Relaxed structures: WS2 on HfSe2

In the stack, the two sheets are strained by up to about 3% to share a cell.

The stack (Hf3S8Se6W4), relaxed in r2SCAN+rVV10:
21
Lattice="6.4235 0 0 -3.2118 5.5629 0 0 0 23.6531" pbc="T T F"
Se -1.07 1.855 6.982
Se 2.141 3.71 6.982
Se -1.071 5.562 6.981
Hf 0 0 8.559
Hf 3.212 1.854 8.556
Hf 0 3.709 8.558
Se 4.279 0.002 10.133
Se 1.075 1.853 10.129
Se 4.281 3.708 10.135
S 0.304 2.025 13.546
S 3.52 2.023 13.537
S -1.294 4.808 13.539
S 1.918 4.802 13.541
W 0.311 0.17 15.09
W 3.523 0.17 15.089
W -1.297 2.953 15.09
W 1.916 2.95 15.09
S 0.31 2.025 16.641
S 3.522 2.024 16.64
S -1.295 4.806 16.64
S 1.917 4.805 16.64
